Relaxed structures: Pm-3m HfRu(110) on Pm-3m BaSnO3(110)

3 cells of HfRu(110) on 2 of BaSnO3(110), with [1-11] along [1-10]; the film is strained by +4.6% and +4.6% in the plane and −3.8% along its normal. The learned potential PET-MAD placed the film on the substrate, for up to three pairs of terminations. DFT then relaxed up to 6 Å on each side of the interface, with the rest of the substrate held and the rest of the film rigid, and the same atoms of each slab alone.

The interface (14 Ba, 18 Hf, 42 O, 18 Ru and 14 Sn atoms), relaxed in r2SCAN+rVV10:
106
Lattice="0 5.8312 0 -8.2465 0 0 0 0 46.08" pbc="T T F"
O -6.184 4.471 6.764
O -2.061 4.471 6.764
Ba -8.245 5.684 7.772
Ba -4.122 5.684 7.772
O -8.245 2.621 7.916
O -4.122 2.621 7.916
Sn -6.183 2.974 8.013
Sn -2.06 2.974 8.013
O -6.185 1.304 9.211
O -2.061 1.304 9.211
O -6.188 4.23 9.584
O -2.065 4.23 9.584
O -4.124 0.017 10.843
O -0.001 0.017 10.843
Sn -6.185 5.826 10.847
Sn -2.062 5.826 10.847
Ba -4.126 2.889 10.894
Ba -0.003 2.889 10.894
O -6.185 1.458 12.316
O -2.062 1.458 12.316
O -6.185 4.373 12.316
O -2.062 4.373 12.316
Ba -4.123 0 13.774
Ba 0 0 13.774
Sn -6.185 2.916 13.774
O -4.123 2.916 13.774
Sn -2.062 2.916 13.774
O 0 2.916 13.774
O -6.185 1.458 15.231
O -2.062 1.458 15.231
O -6.185 4.373 15.231
O -2.062 4.373 15.231
Sn -6.185 0 16.689
O -4.123 0 16.689
Sn -2.062 0 16.689
O 0 0 16.689
Ba -4.123 2.916 16.689
Ba 0 2.916 16.689
O -6.185 1.458 18.147
O -2.062 1.458 18.147
O -6.185 4.373 18.147
O -2.062 4.373 18.147
Ba -4.123 0 19.605
Ba 0 0 19.605
Sn -6.185 2.916 19.605
O -4.123 2.916 19.605
Sn -2.062 2.916 19.605
O 0 2.916 19.605
O -6.185 1.458 21.063
O -2.062 1.458 21.063
O -6.185 4.373 21.063
O -2.062 4.373 21.063
Ba -4.124 2.917 22.442
Sn -6.216 0.006 22.509
O -0.002 0.035 22.461
O -4.133 5.809 22.457
Sn -2.038 5.82 22.506
Ba -0.018 2.929 22.574
O -6.228 1.475 24.049
O -2.014 1.459 24.013
O -6.352 4.437 24.09
O -1.949 4.406 24.077
O -4.156 3.149 25.001
Ba -4.095 0.054 25.056
Ba -0.013 0.066 25.291
Sn -2.24 2.84 25.64
Sn -6.101 2.967 25.614
O -0.044 2.918 25.836
O -1.239 4.849 27.273
O -4.73 5.404 27.382
Hf -0.188 3.092 28.025
Hf -2.921 5.055 28.336
Hf -5.725 1.108 28.372
Ru -2.853 2.136 28.388
Ru -5.762 3.899 28.383
Ru -0.107 0.294 28.526
Hf -1.547 1.179 30.497
Ru -7.078 2.121 30.546
Hf -4.328 3.068 30.497
Hf -7.122 4.978 30.485
Ru -4.352 0.154 30.578
Ru -1.603 4.057 30.579
Hf -5.733 1.131 32.711
Ru -2.97 2.099 32.747
Hf -0.209 3.074 32.717
Ru -5.715 4.048 32.743
Hf -2.959 5.022 32.723
Ru -0.217 0.163 32.751
Ru -4.344 0.159 34.912
Hf -1.595 1.131 34.912
Ru -7.093 2.103 34.912
Hf -4.344 3.075 34.912
Ru -1.595 4.047 34.912
Hf -7.093 5.019 34.912
Ru -0.221 0.16 37.13
Ru -2.969 2.104 37.13
Ru -5.718 4.048 37.13
Hf -5.716 1.13 37.158
Hf -0.219 3.074 37.158
Hf -2.968 5.018 37.158
Ru -4.343 0.154 39.16
Ru -7.092 2.098 39.16
Ru -1.594 4.042 39.16
Hf -1.59 1.133 39.297
Hf -4.339 3.076 39.297
Hf -7.088 5.02 39.297

The strained slab of Pm-3m HfRu(110) alone (18 Hf and 18 Ru atoms), relaxed in r2SCAN+rVV10:
36
Lattice="0 5.8312 0 -8.2465 0 0 0 0 24" pbc="T T F"
Hf -5.732 1.161 6.566
Hf -0.241 3.098 6.564
Hf -2.983 5.04 6.564
Ru -0.28 0.134 6.685
Ru -3.021 2.087 6.685
Ru -5.775 4.02 6.684
Ru -4.376 0.168 8.725
Hf -1.626 1.143 8.697
Ru -7.125 2.111 8.726
Hf -4.374 3.088 8.697
Ru -1.628 4.055 8.727
Hf -7.124 5.03 8.694
Ru -0.254 0.168 10.93
Hf -5.75 1.141 10.916
Ru -3.003 2.112 10.931
Hf -0.252 3.085 10.916
Ru -5.752 4.056 10.93
Hf -3.001 5.029 10.917
Ru -4.375 0.171 13.097
Hf -1.627 1.142 13.097
Ru -7.124 2.114 13.097
Hf -4.375 3.086 13.097
Ru -1.627 4.058 13.097
Hf -7.124 5.03 13.097
Ru -0.252 0.171 15.316
Hf -5.748 1.141 15.344
Ru -3.001 2.115 15.316
Hf -0.25 3.085 15.344
Ru -5.75 4.059 15.316
Hf -2.999 5.029 15.344
Ru -4.374 0.165 17.345
Ru -7.123 2.109 17.345
Ru -1.625 4.053 17.345
Hf -1.622 1.144 17.483
Hf -4.371 3.087 17.483
Hf -7.119 5.031 17.483
